Relaxed structures from a DFT study of the reaction ZnEt2 → ZnEt* + Et* (dissociative adsorption) on Mo(110), with half a layer of O in threefold hollows (2×1)

They can include metastable forms and reference structures, such as a clean host or a free molecule. Learned potentials proposed many of the starting structures, and made any amorphous part.

A slab (C4H10Mo64O8Zn), relaxed in r2SCAN+rVV10 with the first 32 atoms held:
87
Lattice="10.8912 0 0 -3.6304 10.2683 0 0 0 25" pbc="T T F"
Mo 0.908 1.284 6
Mo 3.63 1.284 6
Mo 6.353 1.284 6
Mo 9.076 1.284 6
Mo 0 3.851 6
Mo 2.723 3.851 6
Mo 5.446 3.851 6
Mo 8.168 3.851 6
Mo -0.908 6.418 6
Mo 1.815 6.418 6
Mo 4.538 6.418 6
Mo 7.261 6.418 6
Mo -1.815 8.985 6
Mo 0.908 8.985 6
Mo 3.63 8.985 6
Mo 6.353 8.985 6
Mo 0 0 8.223
Mo 2.723 0 8.223
Mo 5.446 0 8.223
Mo 8.168 0 8.223
Mo -0.908 2.567 8.223
Mo 1.815 2.567 8.223
Mo 4.538 2.567 8.223
Mo 7.261 2.567 8.223
Mo -1.815 5.134 8.223
Mo 0.908 5.134 8.223
Mo 3.63 5.134 8.223
Mo 6.353 5.134 8.223
Mo -2.723 7.701 8.223
Mo 0 7.701 8.223
Mo 2.723 7.701 8.223
Mo 5.446 7.701 8.223
Mo 3.616 1.297 10.432
Mo 9.056 1.299 10.426
Mo 2.712 3.87 10.447
Mo 8.148 3.864 10.426
Mo 1.816 6.421 10.448
Mo 7.243 6.432 10.421
Mo 0.884 9.002 10.421
Mo 6.335 9.008 10.421
Mo 0.901 1.289 10.473
Mo 6.342 1.292 10.488
Mo -0.005 3.856 10.484
Mo 5.425 3.875 10.497
Mo -0.91 6.424 10.478
Mo 4.541 6.432 10.488
Mo -1.822 8.992 10.48
Mo 3.622 8.996 10.477
Mo 5.332 0.074 12.637
Mo 10.772 0.075 12.62
Mo 9.857 2.64 12.63
Mo 8.95 5.215 12.625
Mo 2.607 7.812 12.597
Mo 8.064 7.776 12.62
Mo 1.791 2.511 12.673
Mo 7.266 2.531 12.696
Mo 4.412 2.671 12.652
Mo 0.892 5.088 12.676
Mo 6.372 5.105 12.683
Mo 0.011 7.667 12.687
Mo 5.46 7.664 12.674
Mo -0.887 10.231 12.696
Mo 4.552 10.24 12.695
Mo 3.496 5.163 12.812
O 1.287 0.882 13.805
O 6.734 0.904 13.818
O 0.382 3.458 13.825
O 5.889 3.481 13.839
O -0.508 6.042 13.808
O 5.058 6.087 13.85
O -1.423 8.608 13.808
O 4.038 8.612 13.8
H 2.663 6.471 14.642
Zn 3.119 3.541 14.97
C 2.692 5.546 15.243
H 1.646 5.397 15.542
H 2.919 1.195 15.923
H 5.424 1.625 15.936
H 4.647 5.867 16.154
C 3.333 2.126 16.316
C 3.601 5.809 16.451
C 4.784 1.963 16.754
H 3.338 6.76 16.924
H 5.212 2.899 17.124
H 2.695 2.438 17.151
H 3.497 5.028 17.207
H 4.872 1.227 17.561

A slab (C4H10Mo64O8Zn), relaxed in r2SCAN+rVV10 with the first 32 atoms held:
87
Lattice="10.8912 0 0 -3.6304 10.2683 0 0 0 25" pbc="T T F"
Mo 0.908 1.284 6
Mo 3.63 1.284 6
Mo 6.353 1.284 6
Mo 9.076 1.284 6
Mo 0 3.851 6
Mo 2.723 3.851 6
Mo 5.446 3.851 6
Mo 8.168 3.851 6
Mo -0.908 6.418 6
Mo 1.815 6.418 6
Mo 4.538 6.418 6
Mo 7.261 6.418 6
Mo -1.815 8.985 6
Mo 0.908 8.985 6
Mo 3.63 8.985 6
Mo 6.353 8.985 6
Mo 0 0 8.223
Mo 2.723 0 8.223
Mo 5.446 0 8.223
Mo 8.168 0 8.223
Mo -0.908 2.567 8.223
Mo 1.815 2.567 8.223
Mo 4.538 2.567 8.223
Mo 7.261 2.567 8.223
Mo -1.815 5.134 8.223
Mo 0.908 5.134 8.223
Mo 3.63 5.134 8.223
Mo 6.353 5.134 8.223
Mo -2.723 7.701 8.223
Mo 0 7.701 8.223
Mo 2.723 7.701 8.223
Mo 5.446 7.701 8.223
Mo 3.615 1.296 10.43
Mo 9.056 1.3 10.427
Mo 2.713 3.871 10.449
Mo 8.148 3.863 10.425
Mo 1.814 6.422 10.445
Mo 7.243 6.434 10.421
Mo 0.886 9 10.421
Mo 6.335 9.009 10.421
Mo 0.902 1.291 10.476
Mo 6.343 1.292 10.487
Mo -0.005 3.857 10.485
Mo 5.425 3.874 10.497
Mo -0.912 6.424 10.477
Mo 4.539 6.431 10.488
Mo -1.821 8.993 10.481
Mo 3.623 8.996 10.478
Mo 5.334 0.074 12.635
Mo 10.772 0.077 12.621
Mo 4.415 2.646 12.643
Mo 9.858 2.639 12.63
Mo 8.949 5.214 12.623
Mo 2.61 7.801 12.6
Mo 8.064 7.777 12.621
Mo 1.802 2.519 12.682
Mo 7.267 2.531 12.696
Mo 0.892 5.09 12.675
Mo 6.371 5.104 12.683
Mo 0.014 7.667 12.689
Mo 5.463 7.668 12.675
Mo -0.89 10.229 12.69
Mo 4.552 10.24 12.697
Mo 3.486 5.177 12.804
O 1.294 0.888 13.805
O 6.733 0.904 13.82
O 0.384 3.461 13.823
O 5.883 3.483 13.833
O -0.511 6.041 13.806
O 5.059 6.093 13.846
O -1.421 8.608 13.808
O 4.033 8.61 13.8
H 2.707 6.356 14.721
Zn 3.271 3.538 15.01
H 4.004 1.119 15.432
C 2.85 5.482 15.38
H 0.724 5.108 15.785
H 3.778 5.724 15.91
C 3.631 1.923 16.075
H 1.595 1.178 16.258
C 1.639 5.373 16.313
H 4.474 2.224 16.709
H 1.464 6.328 16.82
C 2.437 1.45 16.896
H 1.798 4.621 17.089
H 2.695 0.564 17.487
H 2.092 2.215 17.595

A slab (C4H10Mo64O8Zn), relaxed in r2SCAN+rVV10 with the first 32 atoms held:
87
Lattice="10.8912 0 0 -3.6304 10.2683 0 0 0 25" pbc="T T F"
Mo 0.908 1.284 6
Mo 3.63 1.284 6
Mo 6.353 1.284 6
Mo 9.076 1.284 6
Mo 0 3.851 6
Mo 2.723 3.851 6
Mo 5.446 3.851 6
Mo 8.168 3.851 6
Mo -0.908 6.418 6
Mo 1.815 6.418 6
Mo 4.538 6.418 6
Mo 7.261 6.418 6
Mo -1.815 8.985 6
Mo 0.908 8.985 6
Mo 3.63 8.985 6
Mo 6.353 8.985 6
Mo 0 0 8.223
Mo 2.723 0 8.223
Mo 5.446 0 8.223
Mo 8.168 0 8.223
Mo -0.908 2.567 8.223
Mo 1.815 2.567 8.223
Mo 4.538 2.567 8.223
Mo 7.261 2.567 8.223
Mo -1.815 5.134 8.223
Mo 0.908 5.134 8.223
Mo 3.63 5.134 8.223
Mo 6.353 5.134 8.223
Mo -2.723 7.701 8.223
Mo 0 7.701 8.223
Mo 2.723 7.701 8.223
Mo 5.446 7.701 8.223
Mo 3.624 1.308 10.449
Mo 9.054 1.296 10.425
Mo 2.722 3.853 10.444
Mo 8.152 3.868 10.424
Mo 1.794 6.433 10.427
Mo 7.246 6.444 10.421
Mo 0.89 8.993 10.428
Mo 6.336 9.005 10.428
Mo 0.903 1.29 10.478
Mo 6.332 1.307 10.492
Mo -0.006 3.859 10.481
Mo 5.443 3.865 10.494
Mo -0.91 6.422 10.485
Mo 4.541 6.442 10.46
Mo -1.814 8.993 10.482
Mo 3.619 8.993 10.486
Mo 5.336 0.067 12.608
Mo 10.767 0.068 12.625
Mo 9.85 2.643 12.622
Mo 3.537 5.239 12.589
Mo 8.979 5.211 12.624
Mo 2.616 7.779 12.641
Mo 8.058 7.772 12.626
Mo 1.78 2.504 12.66
Mo 7.262 2.538 12.688
Mo 0.94 5.101 12.71
Mo 6.376 5.107 12.673
Mo 0.021 7.658 12.695
Mo 5.459 7.67 12.689
Mo -0.904 10.221 12.681
Mo 4.551 10.236 12.697
Mo 4.388 2.637 12.842
O 1.29 0.88 13.809
O 6.751 0.899 13.815
O 0.385 3.444 13.818
O -0.507 6.039 13.818
O 4.971 6.047 13.811
O -1.418 8.598 13.806
O 4.019 8.61 13.816
O 5.971 3.542 13.866
H 4.451 1.459 14.685
Zn 2.925 3.936 14.874
C 3.891 2.181 15.323
H 3.01 1.608 15.631
H 1.268 5.667 15.793
H 3.443 6.974 15.805
H 5.612 3.212 16.163
C 2.192 5.226 16.172
C 4.78 2.589 16.491
C 3.182 6.293 16.618
H 5.2 1.702 16.977
H 1.91 4.569 17.005
H 4.119 5.863 16.979
H 4.215 3.139 17.248
H 2.767 6.898 17.431

A slab (C4H10Mo64O8Zn), relaxed in r2SCAN+rVV10 with the first 32 atoms held:
87
Lattice="10.8912 0 0 -3.6304 10.2683 0 0 0 25" pbc="T T F"
Mo 0.908 1.284 6
Mo 3.63 1.284 6
Mo 6.353 1.284 6
Mo 9.076 1.284 6
Mo 0 3.851 6
Mo 2.723 3.851 6
Mo 5.446 3.851 6
Mo 8.168 3.851 6
Mo -0.908 6.418 6
Mo 1.815 6.418 6
Mo 4.538 6.418 6
Mo 7.261 6.418 6
Mo -1.815 8.985 6
Mo 0.908 8.985 6
Mo 3.63 8.985 6
Mo 6.353 8.985 6
Mo 0 0 8.223
Mo 2.723 0 8.223
Mo 5.446 0 8.223
Mo 8.168 0 8.223
Mo -0.908 2.567 8.223
Mo 1.815 2.567 8.223
Mo 4.538 2.567 8.223
Mo 7.261 2.567 8.223
Mo -1.815 5.134 8.223
Mo 0.908 5.134 8.223
Mo 3.63 5.134 8.223
Mo 6.353 5.134 8.223
Mo -2.723 7.701 8.223
Mo 0 7.701 8.223
Mo 2.723 7.701 8.223
Mo 5.446 7.701 8.223
Mo 3.613 1.294 10.426
Mo 9.052 1.292 10.427
Mo 2.703 3.873 10.447
Mo 8.156 3.868 10.427
Mo 7.247 6.435 10.425
Mo 0.89 9.001 10.422
Mo 6.334 9.011 10.422
Mo 0.903 1.292 10.483
Mo 6.348 1.288 10.483
Mo -0.02 3.853 10.474
Mo 5.427 3.864 10.466
Mo -0.898 6.417 10.477
Mo 1.811 6.415 10.457
Mo 4.536 6.424 10.489
Mo -1.816 9.001 10.469
Mo 3.62 8.987 10.485
Mo 5.345 0.061 12.639
Mo 10.785 0.081 12.64
Mo 4.426 2.665 12.604
Mo 9.869 2.673 12.615
Mo 2.612 7.802 12.625
Mo 8.054 7.815 12.603
Mo 1.812 2.537 12.689
Mo 7.271 2.537 12.695
Mo 0.945 5.138 12.746
Mo 6.348 5.092 12.667
Mo 8.96 5.231 12.665
Mo 0 7.684 12.678
Mo 5.462 7.677 12.679
Mo -0.886 10.243 12.692
Mo 4.559 10.249 12.694
Mo 3.52 5.167 12.766
O 1.302 0.913 13.811
O 6.734 0.909 13.812
O 0.38 3.446 13.825
O 5.836 3.453 13.819
O -0.515 6.068 13.835
O -1.395 8.629 13.815
O 4.054 8.628 13.812
O 5.04 6.081 13.867
C 2.428 5.53 14.71
H 1.345 5.556 14.914
Zn 7.528 6.265 14.858
H 2.773 6.53 15.01
H 2.552 3.497 15.498
H 4.11 4.341 15.489
C 3.035 4.468 15.636
H 5.915 8.486 16.244
H 5.053 6.99 16.559
H 2.887 4.759 16.682
C 7.223 6.797 16.707
C 5.921 7.582 16.859
H 8.089 7.392 17.009
H 7.218 5.89 17.319
H 5.766 7.896 17.897

A slab (C4H10Mo64O8Zn), relaxed in r2SCAN+rVV10 with the first 32 atoms held:
87
Lattice="10.8912 0 0 -3.6304 10.2683 0 0 0 25" pbc="T T F"
Mo 0.908 1.284 6
Mo 3.63 1.284 6
Mo 6.353 1.284 6
Mo 9.076 1.284 6
Mo 0 3.851 6
Mo 2.723 3.851 6
Mo 5.446 3.851 6
Mo 8.168 3.851 6
Mo -0.908 6.418 6
Mo 1.815 6.418 6
Mo 4.538 6.418 6
Mo 7.261 6.418 6
Mo -1.815 8.985 6
Mo 0.908 8.985 6
Mo 3.63 8.985 6
Mo 6.353 8.985 6
Mo 0 0 8.223
Mo 2.723 0 8.223
Mo 5.446 0 8.223
Mo 8.168 0 8.223
Mo -0.908 2.567 8.223
Mo 1.815 2.567 8.223
Mo 4.538 2.567 8.223
Mo 7.261 2.567 8.223
Mo -1.815 5.134 8.223
Mo 0.908 5.134 8.223
Mo 3.63 5.134 8.223
Mo 6.353 5.134 8.223
Mo -2.723 7.701 8.223
Mo 0 7.701 8.223
Mo 2.723 7.701 8.223
Mo 5.446 7.701 8.223
Mo 3.612 1.293 10.427
Mo 9.052 1.292 10.426
Mo 2.703 3.873 10.447
Mo 8.156 3.868 10.427
Mo 7.246 6.436 10.425
Mo 0.89 9.001 10.422
Mo 6.334 9.011 10.422
Mo 0.904 1.292 10.484
Mo 6.347 1.288 10.483
Mo -0.02 3.852 10.474
Mo 5.426 3.864 10.465
Mo -0.898 6.418 10.477
Mo 1.811 6.415 10.458
Mo 4.536 6.424 10.489
Mo -1.816 9 10.471
Mo 3.62 8.987 10.485
Mo 5.346 0.06 12.64
Mo 10.785 0.082 12.639
Mo 4.427 2.665 12.604
Mo 9.871 2.673 12.616
Mo 2.613 7.802 12.624
Mo 8.054 7.816 12.606
Mo 1.813 2.537 12.69
Mo 7.272 2.538 12.695
Mo 0.947 5.138 12.748
Mo 6.348 5.094 12.666
Mo 8.961 5.23 12.659
Mo 0 7.684 12.678
Mo 5.461 7.677 12.68
Mo -0.886 10.244 12.691
Mo 4.56 10.25 12.695
Mo 3.522 5.166 12.77
O 1.304 0.913 13.811
O 6.736 0.909 13.812
O 0.38 3.446 13.825
O 5.838 3.454 13.82
O -0.516 6.066 13.834
O -1.397 8.627 13.816
O 4.054 8.628 13.812
O 5.044 6.082 13.874
C 2.426 5.527 14.713
H 1.344 5.559 14.921
Zn 7.542 6.241 14.853
H 2.779 6.523 15.014
H 2.53 3.493 15.5
H 4.102 4.31 15.462
C 3.032 4.456 15.628
H -1.61 8.124 16.533
H 2.912 4.751 16.676
C 7.656 6.688 16.745
H -1.069 6.493 16.898
H 6.871 7.422 16.949
C -1.853 7.225 17.103
H 7.412 5.783 17.309
H -1.791 7.482 18.166

A slab (C4H10Mo64O8Zn), relaxed in r2SCAN+rVV10 with the first 32 atoms held:
87
Lattice="10.8912 0 0 -3.6304 10.2683 0 0 0 25" pbc="T T F"
Mo 0.908 1.284 6
Mo 3.63 1.284 6
Mo 6.353 1.284 6
Mo 9.076 1.284 6
Mo 0 3.851 6
Mo 2.723 3.851 6
Mo 5.446 3.851 6
Mo 8.168 3.851 6
Mo -0.908 6.418 6
Mo 1.815 6.418 6
Mo 4.538 6.418 6
Mo 7.261 6.418 6
Mo -1.815 8.985 6
Mo 0.908 8.985 6
Mo 3.63 8.985 6
Mo 6.353 8.985 6
Mo 0 0 8.223
Mo 2.723 0 8.223
Mo 5.446 0 8.223
Mo 8.168 0 8.223
Mo -0.908 2.567 8.223
Mo 1.815 2.567 8.223
Mo 4.538 2.567 8.223
Mo 7.261 2.567 8.223
Mo -1.815 5.134 8.223
Mo 0.908 5.134 8.223
Mo 3.63 5.134 8.223
Mo 6.353 5.134 8.223
Mo -2.723 7.701 8.223
Mo 0 7.701 8.223
Mo 2.723 7.701 8.223
Mo 5.446 7.701 8.223
Mo 3.613 1.293 10.426
Mo 9.052 1.291 10.426
Mo 2.703 3.872 10.447
Mo 8.155 3.867 10.427
Mo 7.245 6.435 10.425
Mo 0.89 9.001 10.422
Mo 6.333 9.011 10.422
Mo 0.903 1.292 10.482
Mo 6.347 1.288 10.484
Mo -0.02 3.852 10.473
Mo 5.426 3.863 10.466
Mo -0.899 6.417 10.476
Mo 1.811 6.415 10.458
Mo 4.536 6.424 10.49
Mo -1.817 9 10.47
Mo 3.62 8.987 10.485
Mo 5.345 0.06 12.64
Mo 10.784 0.082 12.639
Mo 4.427 2.665 12.604
Mo 9.871 2.671 12.615
Mo 2.611 7.801 12.624
Mo 8.053 7.817 12.604
Mo 1.813 2.537 12.688
Mo 7.271 2.537 12.696
Mo 0.946 5.138 12.746
Mo 6.348 5.094 12.67
Mo 8.96 5.228 12.657
Mo -0.001 7.683 12.677
Mo 5.46 7.676 12.681
Mo -0.886 10.244 12.69
Mo 4.559 10.248 12.696
Mo 3.521 5.168 12.77
O 1.303 0.913 13.81
O 6.734 0.909 13.813
O 0.381 3.445 13.823
O 5.837 3.453 13.821
O -0.517 6.064 13.833
O -1.397 8.628 13.815
O 4.053 8.628 13.813
O 5.042 6.083 13.875
C 2.422 5.523 14.712
H 1.34 5.556 14.917
Zn 7.563 6.24 14.855
H 2.776 6.518 15.018
H 2.521 3.486 15.49
H 4.094 4.301 15.464
C 3.024 4.447 15.625
H -1.548 8.112 16.505
H 2.897 4.736 16.674
C 7.674 6.73 16.737
H -1.059 6.477 16.923
H 6.909 7.491 16.914
C -1.824 7.237 17.097
H 7.399 5.847 17.321
H -1.767 7.521 18.153

A slab (C4H10Mo64O8Zn), relaxed in r2SCAN+rVV10 with the first 32 atoms held:
87
Lattice="10.8912 0 0 -3.6304 10.2683 0 0 0 25" pbc="T T F"
Mo 0.908 1.284 6
Mo 3.63 1.284 6
Mo 6.353 1.284 6
Mo 9.076 1.284 6
Mo 0 3.851 6
Mo 2.723 3.851 6
Mo 5.446 3.851 6
Mo 8.168 3.851 6
Mo -0.908 6.418 6
Mo 1.815 6.418 6
Mo 4.538 6.418 6
Mo 7.261 6.418 6
Mo -1.815 8.985 6
Mo 0.908 8.985 6
Mo 3.63 8.985 6
Mo 6.353 8.985 6
Mo 0 0 8.223
Mo 2.723 0 8.223
Mo 5.446 0 8.223
Mo 8.168 0 8.223
Mo -0.908 2.567 8.223
Mo 1.815 2.567 8.223
Mo 4.538 2.567 8.223
Mo 7.261 2.567 8.223
Mo -1.815 5.134 8.223
Mo 0.908 5.134 8.223
Mo 3.63 5.134 8.223
Mo 6.353 5.134 8.223
Mo -2.723 7.701 8.223
Mo 0 7.701 8.223
Mo 2.723 7.701 8.223
Mo 5.446 7.701 8.223
Mo 3.613 1.297 10.433
Mo 9.054 1.293 10.422
Mo 2.701 3.873 10.447
Mo 8.152 3.866 10.419
Mo 7.244 6.431 10.419
Mo 0.893 9.002 10.428
Mo 6.338 9.006 10.422
Mo 0.897 1.291 10.476
Mo 6.357 1.288 10.478
Mo -0.016 3.847 10.47
Mo 5.439 3.872 10.474
Mo -0.908 6.421 10.477
Mo 1.809 6.417 10.46
Mo 4.539 6.427 10.495
Mo -1.832 8.99 10.465
Mo 3.617 8.992 10.487
Mo 10.793 0.095 12.63
Mo 4.416 2.683 12.61
Mo 9.879 2.675 12.616
Mo 8.972 5.216 12.618
Mo 2.605 7.801 12.635
Mo 8.061 7.802 12.606
Mo 5.339 0.061 12.659
Mo 1.81 2.543 12.691
Mo 7.268 2.535 12.683
Mo 0.941 5.137 12.74
Mo 6.363 5.107 12.681
Mo -0.004 7.688 12.685
Mo 5.468 7.672 12.679
Mo -0.894 10.239 12.693
Mo 4.555 10.254 12.69
Mo 3.515 5.162 12.769
O 1.308 0.909 13.832
O 6.775 0.904 13.835
O 0.386 3.452 13.833
O 5.87 3.48 13.824
O -0.556 6.069 13.808
O 5.029 6.083 13.843
O -1.434 8.6 13.817
O 4.061 8.627 13.807
C 2.406 5.602 14.689
Zn 4.069 1 14.897
H 1.321 5.63 14.885
H 2.744 6.614 14.961
H 4.067 4.401 15.498
H 2.477 3.62 15.572
C 3 4.574 15.658
H 5.739 2.946 16.581
H 2.886 4.922 16.691
C 4.269 1.346 16.804
H 6.45 1.358 16.81
H 3.433 1.972 17.125
C 5.617 1.998 17.108
H 4.167 0.383 17.314
H 5.725 2.201 18.179
